Relaxed structures from a DFT study of an O vacancy near the interface of HfO2/SiO2 on Si(001)

They can include metastable forms and reference structures, such as a clean host or a free molecule. Learned potentials proposed many of the starting structures, and made any amorphous part.

A reaction's end (H5Hf33O129Si122, charge +1), relaxed in HSE06:
289
Lattice="10.8885 0 0 0 10.8885 0 1.0762 -0.3654 37.9438" pbc="T T T"
O 2.872 2.69 0.132
O 8.327 8.088 0.187
Si 4.043 3.821 0.292
Si 2.002 7.021 0.342
Si 9.457 9.254 0.273
Si 1.617 1.696 0.443
Si 4.101 9.351 0.407
Si 7.212 6.953 0.515
Si 7.522 1.781 0.596
Si 9.184 3.555 0.633
Si 0.25 8.126 1.528
Si 2.842 0.015 1.622
Si 8.486 -0.004 1.728
Si 5.679 2.759 1.664
Si 3.026 5.441 1.697
Si 5.633 8.174 1.74
Si 8.316 5.367 1.813
Si 0.116 2.741 1.857
Si 4.279 1.353 2.979
Si 9.796 6.781 2.994
Si 1.532 9.505 2.996
Si 7.032 9.551 3.049
Si 1.569 4.143 3.065
Si 4.341 6.779 3.116
Si 9.793 1.274 3.195
Si 6.929 4.086 3.164
Si 5.636 0.009 4.384
Si 2.934 2.721 4.368
Si 8.357 2.688 4.434
Si 0.223 5.475 4.434
Si 8.41 8.149 4.362
Si 2.918 8.167 4.377
Si 5.644 5.45 4.529
Si 0.264 10.815 4.49
Si 6.988 1.348 5.775
Si 1.613 1.356 5.779
Si 4.254 4.063 5.795
Si 9.74 4.077 5.764
Si 1.575 6.829 5.776
Si 7.061 6.82 5.794
Si 4.288 9.524 5.754
Si 9.738 9.481 5.788
Si 2.958 0.004 7.148
Si 8.369 -0.016 7.104
Si 0.22 2.714 7.119
Si 5.643 2.716 7.127
Si 8.399 5.435 7.149
Si 2.916 5.457 7.125
Si 5.668 8.177 7.125
Si 0.211 8.145 7.152
Si 9.722 1.35 8.462
Si 4.32 1.366 8.511
Si 1.566 4.102 8.478
Si 7.005 4.07 8.483
Si 4.3 6.797 8.478
Si 9.749 6.795 8.523
Si 1.575 9.517 8.484
Si 7.032 9.535 8.49
Si 11.063 -0.031 9.812
Si 8.353 2.697 9.835
Si 2.961 2.774 9.82
Si 5.655 5.435 9.843
Si 2.958 8.171 9.84
Si 5.701 0.014 9.853
Si 11.105 5.432 9.869
Si 8.374 8.167 9.861
Si 1.568 1.37 11.054
Si 9.689 4.077 11.177
Si 1.591 6.813 11.2
Si 6.993 6.808 11.202
Si 4.36 9.527 11.181
Si 9.712 9.529 11.248
Si 7.033 1.35 11.27
Si 4.322 4.097 11.254
Si 2.975 0.08 12.382
Si 11.066 2.647 12.409
Si 5.683 2.723 12.636
Si 2.974 5.511 12.584
Si 8.346 5.459 12.551
Si 5.687 8.174 12.612
Si 11.117 8.168 12.557
Si 8.337 -0.047 12.676
Si 1.534 4.037 13.681
Si 1.676 9.602 13.725
Si 4.285 1.308 13.91
Si 9.79 1.32 13.905
Si 9.736 6.814 13.909
Si 7.019 4.12 13.999
Si 4.262 6.915 14.03
Si 7.008 9.474 14.131
Si 2.628 2.516 15.038
Si 10.939 5.176 15.039
Si 0.568 0.186 15.136
Si 8.732 2.97 15.157
Si 3.289 8.772 15.196
Si 5.102 10.394 15.211
Si 5.865 5.765 15.289
Si 8.246 7.846 15.441
O 1.573 1.393 15.581
O 9.846 4.082 15.646
O 7.07 6.764 15.747
H 0.834 5.796 16.13
O 3.047 3.339 16.379
O 8.176 2.206 16.494
O 11.214 10.256 16.543
H 5.379 -0.068 16.613
O 5.136 5.4 16.702
O 2.507 8.664 16.67
O 8.913 8.106 16.934
Si 1.299 9.373 17.507
Si 2.589 3.401 17.923
O 6.476 3.546 17.909
Si 7.87 2.731 17.986
O 10.041 5.939 17.983
O 1.072 4.004 18.067
Si 5.317 4.65 18.105
Si 9.799 7.528 18.17
O 11.236 8.265 18.205
O 2.664 1.92 18.544
O 9.225 3.499 18.481
O 3.827 4.218 18.61
Si 10.504 4.516 18.619
O 1.969 10.273 18.678
O 7.492 1.512 18.954
O 5.939 5.574 19.288
Si 2.059 0.78 19.488
O 9.036 7.772 19.619
O 11.444 1.285 19.87
O 6.67 10.1 19.974
Si 7.535 0.573 20.244
O 10.713 4.753 20.199
O 9.122 0.274 20.479
O 2.92 0.625 20.846
Si 6.37 5.203 20.8
Si 10.398 1.054 21.046
O 7.814 4.566 21.11
Si 9.201 8.01 21.211
Hf 5.996 8.811 21.274
O 5.267 4.18 21.443
O 6.354 6.676 21.502
O 7.055 1.245 21.627
O 10.342 8.98 21.635
O 3.243 5.794 21.674
Hf 9.717 4.496 21.803
O 10.041 2.439 21.897
O 4.153 8.263 21.919
O 7.842 8.565 22.026
O 9.324 6.601 22.071
O 2.827 3.188 22.172
Si 3.874 4.399 22.19
O 1.554 7.74 22.157
O 11.074 0.317 22.329
Si 3.011 7.218 22.379
O 5.43 10.27 22.57
Hf 3.11 1.076 22.747
Hf 0.7 9.27 23.127
O 11.272 4.839 23.157
Hf 7.573 6.657 23.308
O 2.598 10 23.285
Hf 6.565 0.876 23.505
O 4.867 1.952 23.566
O 1.584 1.862 23.743
O 6.463 5.038 23.824
Hf 10.433 1.586 23.928
O 3.832 4.624 23.851
O 8.398 2.009 24
O 8.849 4.895 23.956
O 3.337 7.231 24.056
O 5.876 7.627 24.053
Hf 4.444 9.213 24.109
Hf 1.837 3.868 24.178
O 10.637 -0.23 24.735
Hf 10.417 6.066 24.726
O 11.46 7.863 24.668
O 8.716 7.459 24.789
O 6.209 10.18 24.891
Hf 7.492 3.635 24.998
Hf 5.035 5.945 24.983
O 3.691 0.372 25.093
O 10.99 3.099 25.265
O 6.556 1.706 25.519
O 1.363 5.514 25.471
Hf 4.524 2.221 25.697
O 2.7 3.054 25.922
O 5.582 4.043 25.923
Hf 2.15 7.344 26.01
O 3.69 8.806 26.021
O 6.691 6.31 26.342
O 3.754 6.054 26.517
O 8.62 9.769 26.541
O 9.789 6.042 26.62
Hf 6.834 -0.225 26.735
Hf 8.304 7.586 26.784
Hf 10.53 10.475 26.776
O 1.452 0.817 26.907
O 7.97 3.781 26.905
O 1.263 9.144 26.89
Hf 3.02 10.507 26.905
O 9.921 1.493 27.051
Hf 0.918 2.758 27.148
O 4.684 0.928 27.354
O 6.479 8.871 27.58
Hf 6.497 4.947 27.883
O 1.936 6.918 28.091
O 9.973 7.926 28.093
O 7.24 1.162 28.173
O 10.357 3.945 28.206
Hf 8.839 2.533 28.36
O 4.893 3.703 28.427
O 2.19 3.834 28.374
Hf 3.384 5.479 28.483
O 8.025 6.172 28.558
Hf 9.951 5.878 28.773
O 5.213 6.436 28.845
O 2.76 9.744 28.886
O 10.618 10.351 28.865
Hf 0.83 8.525 28.968
Hf 5.564 1.902 29.168
O 0.854 1.952 29.43
O 7.261 3.482 29.411
Hf 5.731 8.37 29.39
O 5.369 10.521 29.676
O 3.677 1.554 29.872
Hf 2.319 3.009 30.241
O 11.09 6.937 30.194
O 9.213 1.882 30.262
O 3.104 5.063 30.408
O 7.343 8.247 30.372
Hf 3.581 10.421 30.524
Hf 10.831 0.526 30.563
O 9.527 4.66 30.786
O 4.365 8.513 30.926
O 0.888 9.413 30.881
O 5.85 2.434 31.237
Hf 7.907 3.232 31.386
O 1.883 0.916 31.623
O 1.134 4.086 31.717
Si 7.702 8.434 31.931
Si 10.537 4.607 32.032
O 3.501 3.235 32.103
O 7.061 4.916 32.102
Hf 11.159 7.98 32.099
O 9.177 7.887 32.158
O 9.865 0.088 32.273
O 2.29 7.107 32.275
O 7.45 9.969 32.334
Si 4.851 2.455 32.519
Hf 2.881 5.134 32.491
O 7.825 1.722 32.647
O 3.027 9.804 32.694
O 4.239 0.971 32.825
H 10.703 5.9 32.759
O 6.52 7.593 32.755
Si 8.406 0.256 32.942
Si 2.664 0.468 32.995
O 4.751 5.956 32.977
Hf 3.933 8.004 32.951
O 9.856 3.575 33.105
Si 6.423 5.965 33.11
O 5.413 3.208 33.843
O 11.166 8.686 33.938
O 1.895 0.777 34.333
O 2.272 5.225 34.355
O 7.184 5.834 34.529
O 8.282 0.068 34.558
Si 10.005 3.426 34.778
O 3.331 7.592 34.779
O 11.516 2.866 35.139
O 9.219 7.464 35.237
O 3.483 2.497 35.328
O 8.791 2.507 35.264
O 9.637 4.915 35.279
Si 5.113 2.735 35.402
Si 2.353 6.44 35.431
Si 10.704 8.147 35.386
O 6.211 1.525 35.532
Si 1.952 1.926 35.492
Si 8.478 6.05 35.507
Si 7.83 1.23 35.587
O 11.758 6.981 35.754
O 5.438 3.76 36.618
O 10.768 9.23 36.61
O 1.884 1.211 36.931
O 2.84 5.873 36.864
O 7.865 5.969 36.995
O 8.179 0.779 37.078
H 5.824 9.564 37.142
H 10.71 3.611 37.234
O 4.1 7.853 37.85

A reaction's end (H5Hf33O129Si122, charge +1), relaxed in HSE06:
289
Lattice="10.8885 0 0 0 10.8885 0 1.0762 -0.3654 37.9438" pbc="T T T"
O 2.842 2.714 0.122
O 8.3 8.1 0.191
Si 4.015 3.84 0.279
Si 9.427 9.268 0.291
Si 1.581 1.725 0.423
Si 1.982 7.045 0.37
Si 4.076 9.378 0.415
Si 7.174 6.973 0.514
Si 7.496 1.809 0.584
Si 9.163 3.577 0.625
Si 0.223 8.145 1.543
Si 2.809 0.045 1.614
Si 8.453 0.02 1.724
Si 5.652 2.78 1.656
Si 3.01 5.456 1.706
Si 5.607 8.198 1.748
Si 8.288 5.386 1.804
Si 0.089 2.76 1.855
Si 4.252 1.374 2.974
Si 9.767 6.794 2.997
Si 1.511 9.528 2.997
Si 1.546 4.157 3.065
Si 4.322 6.795 3.122
Si 7.009 9.572 3.052
Si 9.769 1.291 3.191
Si 6.906 4.103 3.158
Si 5.609 0.029 4.383
Si 2.912 2.738 4.369
Si 8.334 2.706 4.43
Si 0.199 5.489 4.433
Si 2.895 8.186 4.377
Si 8.387 8.167 4.365
Si 5.626 5.466 4.531
Si 0.24 10.834 4.49
Si 1.592 1.372 5.78
Si 6.966 1.364 5.773
Si 4.235 4.079 5.795
Si 9.718 4.091 5.763
Si 1.553 6.845 5.774
Si 7.042 6.836 5.797
Si 4.268 9.54 5.755
Si 9.718 9.497 5.789
Si 2.937 0.018 7.148
Si 8.348 -0.001 7.102
Si 5.624 2.731 7.128
Si 11.088 2.729 7.119
Si 2.896 5.473 7.123
Si 5.648 8.192 7.126
Si 8.38 5.45 7.151
Si 11.08 8.159 7.153
Si 4.303 1.379 8.511
Si 9.704 1.363 8.462
Si 1.549 4.116 8.477
Si 6.987 4.083 8.484
Si 4.281 6.81 8.478
Si 9.732 6.807 8.524
Si 1.557 9.529 8.486
Si 7.015 9.548 8.49
Si 11.045 -0.019 9.811
Si 8.337 2.709 9.836
Si 2.944 2.787 9.819
Si 5.638 5.448 9.843
Si 2.941 8.183 9.841
Si 5.684 0.026 9.854
Si 11.089 5.445 9.869
Si 8.357 8.18 9.861
Si 1.553 1.381 11.052
Si 9.675 4.087 11.176
Si 1.577 6.824 11.201
Si 6.978 6.819 11.202
Si 4.346 9.536 11.183
Si 9.696 9.54 11.248
Si 7.019 1.36 11.27
Si 4.307 4.107 11.253
Si 2.96 0.09 12.379
Si 11.053 2.657 12.408
Si 5.669 2.733 12.635
Si 2.96 5.52 12.584
Si 8.333 5.469 12.55
Si 5.675 8.182 12.615
Si 11.102 8.18 12.558
Si 8.323 -0.036 12.678
Si 1.523 4.044 13.681
Si 1.665 9.612 13.724
Si 4.273 1.314 13.907
Si 9.781 1.327 13.905
Si 9.725 6.822 13.91
Si 7.009 4.127 13.998
Si 4.252 6.918 14.032
Si 6.998 9.482 14.135
Si 2.619 2.523 15.036
Si 10.929 5.184 15.038
Si 0.56 0.195 15.139
Si 8.723 2.977 15.155
Si 3.278 8.775 15.191
Si 5.089 10.401 15.21
Si 5.858 5.769 15.291
Si 8.238 7.852 15.445
O 1.563 1.403 15.586
O 9.835 4.091 15.648
O 7.059 6.772 15.748
H 0.824 5.804 16.128
O 3.05 3.347 16.374
O 8.169 2.211 16.492
O 11.207 10.261 16.544
H 5.361 -0.06 16.612
O 5.144 5.396 16.71
O 2.494 8.658 16.664
O 8.905 8.1 16.942
Si 1.291 9.371 17.503
Si 2.595 3.401 17.919
O 6.479 3.538 17.931
Si 7.875 2.725 17.989
O 10.045 5.933 17.988
O 1.077 3.999 18.066
Si 5.322 4.647 18.113
Si 9.796 7.522 18.174
O 11.228 8.268 18.208
O 2.679 1.916 18.53
O 9.231 3.491 18.483
O 3.831 4.217 18.613
Si 10.51 4.51 18.619
O 1.973 10.269 18.67
O 7.505 1.497 18.951
O 5.945 5.573 19.297
Si 2.074 0.777 19.474
O 9.037 7.755 19.629
O 0.574 1.29 19.86
O 6.695 10.08 19.976
Si 7.557 0.556 20.24
O 10.724 4.744 20.199
O 9.145 0.261 20.47
O 2.939 0.617 20.83
Si 6.39 5.19 20.802
Si 10.42 1.043 21.035
O 7.835 4.552 21.106
Si 9.213 7.992 21.22
Hf 6.019 8.792 21.277
O 5.293 4.162 21.448
O 6.378 6.658 21.516
O 7.079 1.225 21.625
O 10.36 8.961 21.633
O 3.268 5.778 21.678
Hf 9.734 4.481 21.805
O 10.06 2.423 21.895
O 4.178 8.246 21.921
O 7.861 8.55 22.042
O 9.341 6.585 22.084
O 2.85 3.174 22.172
Si 3.9 4.383 22.193
O 1.58 7.725 22.152
O 11.105 0.302 22.311
Si 3.035 7.203 22.38
O 5.451 10.251 22.573
Hf 3.132 1.055 22.731
Hf 0.722 9.253 23.118
O 11.293 4.829 23.155
Hf 7.593 6.635 23.325
O 2.622 9.985 23.282
Hf 6.59 0.854 23.502
O 4.887 1.926 23.56
O 1.609 1.838 23.734
O 6.489 5.009 23.847
Hf 10.454 1.567 23.913
O 3.86 4.606 23.853
O 8.422 1.986 23.999
O 8.873 4.869 23.962
O 3.358 7.217 24.058
O 5.895 7.602 24.067
Hf 4.468 9.2 24.118
Hf 1.86 3.847 24.169
Hf 10.438 6.044 24.728
O 11.474 7.843 24.66
O 10.639 10.629 24.707
O 8.728 7.424 24.815
O 6.256 10.153 24.889
Hf 7.52 3.603 25.012
Hf 5.062 5.92 24.994
O 3.737 0.329 25.097
O 11.014 3.078 25.248
O 6.579 1.68 25.517
O 1.378 5.493 25.472
Hf 4.546 2.188 25.69
O 2.725 3.027 25.902
O 5.603 4.01 25.961
Hf 2.175 7.326 25.998
O 3.712 8.787 26.033
O 6.704 6.29 26.365
O 3.764 6.013 26.504
O 9.808 6.025 26.637
O 8.661 9.697 26.587
Hf 10.56 10.467 26.75
Hf 6.879 10.627 26.735
Hf 8.322 7.531 26.821
O 1.478 0.785 26.86
O 7.998 3.751 26.914
O 1.269 9.118 26.888
Hf 3.055 10.491 26.919
O 9.928 1.463 27.011
Hf 0.945 2.72 27.13
O 4.683 0.931 27.366
O 6.462 8.867 27.584
Hf 6.52 4.894 27.903
O 2.023 6.947 28.064
O 7.247 1.133 28.177
O 10.378 3.882 28.176
O 2.217 3.793 28.343
O 9.989 7.814 28.263
Hf 8.853 2.462 28.373
O 4.898 3.724 28.519
Hf 3.426 5.452 28.463
O 8.019 6.137 28.564
Hf 9.926 5.757 28.782
O 10.652 10.317 28.83
O 5.22 6.413 28.862
Hf 0.874 8.519 28.946
O 2.756 9.768 28.913
Hf 5.581 1.877 29.221
O 0.878 1.877 29.395
O 7.326 3.472 29.418
Hf 5.719 8.355 29.395
O 5.392 10.539 29.699
O 3.686 1.561 29.898
O 11.385 6.698 30.123
Hf 2.269 3.002 30.221
H 1.339 6.172 30.2
O 9.259 1.835 30.257
O 2.766 5.24 30.353
O 7.337 8.236 30.36
Hf 10.85 0.451 30.574
Hf 3.609 10.431 30.554
O 9.603 4.691 30.748
O 4.369 8.51 30.921
O 11.657 9.238 30.888
O 5.91 2.42 31.244
Hf 8.024 3.262 31.421
O 1.881 0.821 31.601
O 1.095 3.876 31.765
O 3.592 3.394 31.949
Si 7.7 8.391 31.923
Si 10.622 4.818 32.074
O 7.046 4.904 32.08
O 9.158 7.773 32.111
Hf 11.132 7.807 32.235
O 9.896 0.071 32.292
O 2.321 7.156 32.309
O 7.5 9.929 32.342
Si 4.857 2.542 32.474
Hf 2.693 5.145 32.501
O 7.882 1.716 32.632
O 6.495 7.571 32.74
O 3.125 9.823 32.723
O 4.187 1.088 32.805
Si 8.433 0.242 32.947
Si 2.668 0.465 33.002
O 4.709 5.944 32.955
Hf 3.989 7.975 32.974
O 9.782 3.719 33.075
Si 6.379 5.929 33.095
O 5.39 3.264 33.828
O 11.123 8.683 33.964
O 1.869 0.791 34.317
O 2.286 5.235 34.403
O 7.156 5.828 34.515
O 8.262 0.072 34.561
Si 9.964 3.474 34.729
O 3.347 7.605 34.804
O 11.479 2.895 35.087
O 8.764 2.528 35.21
O 3.451 2.526 35.301
O 9.603 4.929 35.329
O 9.192 7.469 35.252
Si 5.083 2.764 35.376
Si 10.675 8.144 35.422
O 6.184 1.553 35.495
Si 1.915 1.96 35.461
Si 8.435 6.056 35.511
Si 2.361 6.465 35.462
Si 7.805 1.26 35.56
O 11.758 7.001 35.772
O 5.409 3.776 36.605
O 10.743 9.241 36.628
O 1.845 1.259 36.91
O 2.828 5.891 36.896
O 7.803 6.005 36.995
O 8.149 0.83 37.06
H 5.8 9.584 37.146
H 10.703 3.616 37.227
O 4.073 7.88 37.87
